Relaxed surfaces of MoAl12 (Im-3)

Miller indices refer to the conventional cell with roughly a = 7.5 Å. A slab's termination, or an adsorbate's site, needn't be the most stable one. Unless it was free, the lattice is the bulk crystal's, which may come from another functional.

A (110) slab (24 Al and 2 Mo atoms), relaxed in r2SCAN:
26
Lattice="6.5264 0 0 -2.1755 6.1531 0 0 0 25.3" pbc="T T F"
Al 5.955 0.404 7.718
Al 0.095 2.838 8.444
Al 1.707 5.118 8.444
Al 1.757 0.632 8.962
Al 4.34 4.286 8.962
Al 4.235 1.62 9.355
Mo 2.194 3.063 10.062
Al 0.033 4.591 10.625
Al 0.049 1.741 10.987
Al 2.726 5.526 10.987
Al 2.719 0.954 11.629
Al 4.357 3.272 11.629
Al -1.647 5.779 12.645
Al 1.647 3.45 12.655
Al -0.543 2.122 13.671
Al 2.169 5.958 13.671
Al 2.126 1.335 14.313
Al 3.801 3.704 14.313
Al -0.033 4.638 14.675
Mo 6.508 0.013 15.238
Al 4.467 1.456 15.945
Al 0.419 2.444 16.338
Al 2.186 4.944 16.338
Al 2.081 0.238 16.856
Al 4.82 4.112 16.856
Al 2.747 2.673 17.582

A (110) slab (24 Al and 2 Mo atoms), relaxed in r2SCAN with the first 10 atoms held:
26
Lattice="6.5264 0 0 -2.1755 6.1531 0 0 0 24.2422" pbc="T T F"
Al 2.7 0.982 10.566
Al 4.325 3.28 10.566
Al 1.651 3.447 11.561
Al -1.651 5.782 11.623
Al -0.525 2.095 12.619
Al 2.201 5.949 12.619
Al 2.15 1.316 13.261
Al 3.826 3.687 13.261
Al -0.026 4.633 13.614
Mo 0 0 14.257
Al 0.042 2.825 7.468
Al 1.702 5.172 7.468
Al 1.725 0.596 7.917
Al 4.364 4.328 7.917
Al 4.276 1.591 8.251
Mo 2.169 3.081 8.938
Al 0.008 4.609 9.65
Al 0.022 1.733 9.971
Al 2.724 5.555 9.971
Al 4.465 1.458 14.903
Al 0.506 2.462 15.31
Al 2.199 4.855 15.31
Al 2.175 0.177 15.878
Al 4.909 4.043 15.878
Al 2.811 2.627 16.652
Al 6.132 0.279 17.016

A (100) slab (36 Al and 3 Mo atoms), relaxed in r2SCAN:
39
Lattice="7.536 0 0 0 7.536 0 0 0 25.0196" pbc="T T F"
Al 0 1.312 7.503
Al 1.391 3.768 7.536
Al 6.145 3.768 7.536
Al 0 6.224 7.503
Al 2.405 1.459 8.716
Al 5.131 1.459 8.716
Al 2.405 6.077 8.716
Al 5.131 6.077 8.716
Mo 3.768 3.768 8.78
Al 0 1.432 10.231
Al 1.474 3.768 10.235
Al 6.062 3.768 10.235
Al 0 6.104 10.231
Al 2.309 0 11.085
Al 5.227 0 11.085
Al 3.768 2.353 11.061
Al 3.768 5.183 11.061
Mo 0 0 12.51
Al 1.416 2.296 12.51
Al 6.12 2.296 12.51
Al 1.416 5.24 12.51
Al 6.12 5.24 12.51
Al 2.309 0 13.934
Al 5.227 0 13.934
Al 3.768 2.353 13.958
Al 3.768 5.183 13.958
Al 0 1.432 14.789
Al 1.474 3.768 14.785
Al 6.062 3.768 14.785
Al 0 6.104 14.789
Mo 3.768 3.768 16.24
Al 2.405 1.459 16.304
Al 5.131 1.459 16.304
Al 2.405 6.077 16.304
Al 5.131 6.077 16.304
Al 0 1.312 17.516
Al 1.391 3.768 17.484
Al 6.145 3.768 17.484
Al 0 6.224 17.516

A (310) slab (60 Al and 5 Mo atoms), relaxed in r2SCAN:
65
Lattice="7.536 0 0 -3.768 11.9155 0 0 0 25.3183" pbc="T T F"
Al -0.002 0.323 7.533
Al -1.51 8.208 7.547
Al 1.503 8.21 7.547
Al 3.765 4.061 7.716
Al 2.435 1.625 7.9
Al 5.102 1.629 7.896
Mo 3.766 9.58 7.944
Al -1.448 5.457 8.108
Al 1.445 5.461 8.109
Al 0 2.977 8.249
Al -1.444 10.855 8.271
Al 1.44 10.858 8.27
Al 3.765 6.97 8.398
Al -0.003 7.391 9.685
Al 2.322 3.424 9.924
Al 5.211 3.425 9.923
Al 3.766 11.224 10.024
Al -2.368 8.808 10.094
Al 2.366 8.808 10.094
Mo -0.001 4.752 10.295
Al 2.348 0.716 10.5
Al 5.185 0.718 10.498
Al -0.001 10.165 10.567
Al 2.331 6.107 10.706
Al 5.207 6.11 10.707
Al -0.001 2.112 10.899
Al 3.768 2.652 12.105
Al -2.301 10.567 12.22
Al 2.302 10.567 12.222
Al 0.001 6.526 12.359
Al 1.411 4.029 12.503
Al 6.122 4.027 12.502
Mo 3.768 0 12.659
Al -2.354 7.888 12.816
Al 2.357 7.886 12.815
Al 3.767 5.39 12.959
Al 1.466 1.348 13.097
Al 6.069 1.348 13.099
Al 0 9.263 13.214
Al 3.769 9.804 14.419
Al -1.439 5.806 14.611
Al 1.437 5.809 14.612
Al 3.769 1.75 14.751
Al -1.417 11.197 14.82
Al 1.42 11.199 14.818
Mo 3.769 7.163 15.023
Al 1.402 3.107 15.224
Al 6.136 3.108 15.224
Al 0.002 0.691 15.294
Al -1.443 8.49 15.395
Al 1.446 8.492 15.394
Al 3.771 4.524 15.634
Al 0.003 4.946 16.92
Al 2.328 1.058 17.048
Al 5.212 1.061 17.047
Al 3.768 8.938 17.069
Al 2.323 6.454 17.209
Al 5.216 6.459 17.21
Mo 0.002 2.335 17.374
Al -1.334 10.286 17.422
Al 1.333 10.29 17.418
Al 0.003 7.854 17.602
Al 2.265 3.706 17.771
Al 5.278 3.707 17.771
Al 3.77 11.593 17.785

A (211) slab (48 Al and 4 Mo atoms), relaxed in r2SCAN:
52
Lattice="6.5264 0 0 0 10.6575 0 0 0 26.8501" pbc="T T F"
Al 6.464 0.563 7.509
Al 2.286 9.573 7.639
Al 1.768 6.853 7.9
Al 2.765 4.396 8.267
Al 2.206 1.609 8.414
Al 4.774 2.567 8.533
Mo 4.326 0.003 8.864
Al 6.441 9.005 8.976
Al 3.898 8.005 9.165
Al 6.12 6.371 9.481
Al 0.529 3.666 9.768
Al 6.489 0.988 10.191
Al 2.196 10.027 10.35
Al 2.194 5.958 10.431
Al 4.42 4.356 10.586
Al 3.794 1.634 10.919
Al 4.869 9.666 11.279
Al 0.528 7.986 11.525
Al 4.399 6.979 11.694
Mo 0.014 5.333 11.911
Al 2.142 3.685 12.119
Al 5.996 2.71 12.239
Al 1.642 1.002 12.484
Al 2.697 9.008 12.862
Al 2.177 6.323 13.203
Al 4.333 0.648 13.437
Al 4.369 4.681 13.413
Al 6.525 9.663 13.648
Al 6.005 6.978 13.988
Al 0.534 4.327 14.366
Al 2.705 2.619 14.611
Al 0.033 1.644 14.731
Mo 2.161 10.653 14.94
Al 4.303 9.007 15.156
Al 1.647 8 15.326
Al 3.833 6.321 15.571
Al 4.908 3.695 15.931
Al 4.281 0.972 16.264
Al 6.507 10.028 16.419
Al 6.505 5.959 16.5
Al 2.213 4.341 16.659
Al 1.647 1.663 17.082
Al 2.582 9.615 17.369
Al 4.804 7.981 17.685
Al 2.261 6.981 17.874
Mo 4.376 5.326 17.986
Al 3.927 2.762 18.317
Al 6.495 3.72 18.436
Al 5.937 0.933 18.583
Al 0.407 9.134 18.95
Al 6.415 6.413 19.211
Al 2.237 4.765 19.341

A (111) slab (60 Al and 5 Mo atoms), relaxed in r2SCAN:
65
Lattice="10.6575 0 0 5.3288 9.2297 0 0 0 24.3309" pbc="T T F"
Al 11.726 3.787 7.392
Al 8.074 6.411 7.392
Al 12.172 8.262 7.392
Al 5.943 1.601 7.784
Al 3.744 3.283 7.784
Al 6.3 4.346 7.784
Al 10.18 1.526 7.874
Mo 10.658 6.153 7.869
Al 14.904 8.053 7.874
Al 6.889 8.88 7.874
Al 9.08 4 8.137
Al 13.311 5.863 8.137
Al 9.582 8.596 8.137
Al 8.035 0.384 9.51
Al 1.644 2.079 9.51
Al 6.307 6.767 9.51
Al 11.303 4.658 9.949
Al 9.04 6.342 9.949
Al 11.63 7.46 9.949
Al 4.318 1.762 9.996
Al 6.973 2.859 9.996
Al 4.695 4.609 9.996
Mo 0 0 10.09
Al 9.651 2.476 10.464
Al 14.345 7.12 10.464
Al 7.976 8.863 10.464
Al 6.31 0.616 11.674
Al 2.707 3.457 11.674
Al 6.969 5.156 11.674
Al 9.004 0.19 12.173
Al 0.991 1.338 12.173
Mo 5.329 3.077 12.165
Al 9.666 4.816 12.158
Al 12.311 5.963 12.158
Al 5.991 7.703 12.173
Al 9.995 7.68 12.158
Al 3.689 0.997 12.657
Al 7.95 2.696 12.657
Al 4.348 5.537 12.657
Al 11.664 3.677 13.867
Al 8.01 6.519 13.867
Al 12.298 8.263 13.867
Mo 10.658 6.153 14.241
Al 5.962 1.544 14.335
Al 3.685 3.295 14.335
Al 6.34 4.391 14.335
Al 10.012 1.496 14.382
Al 15.014 7.923 14.382
Al 6.947 9.041 14.382
Al 9.014 4.074 14.821
Al 13.28 5.769 14.821
Al 9.679 8.616 14.821
Al 8.004 0.29 16.194
Al 1.578 2.153 16.194
Al 6.404 6.787 16.194
Mo 0 0 16.462
Al 4.358 1.807 16.547
Al 6.914 2.87 16.547
Al 4.715 4.552 16.547
Al 11.135 4.627 16.457
Al 9.097 6.502 16.457
Al 11.74 7.33 16.457
Al 9.589 2.366 16.939
Al 14.472 7.121 16.939
Al 7.912 8.972 16.939
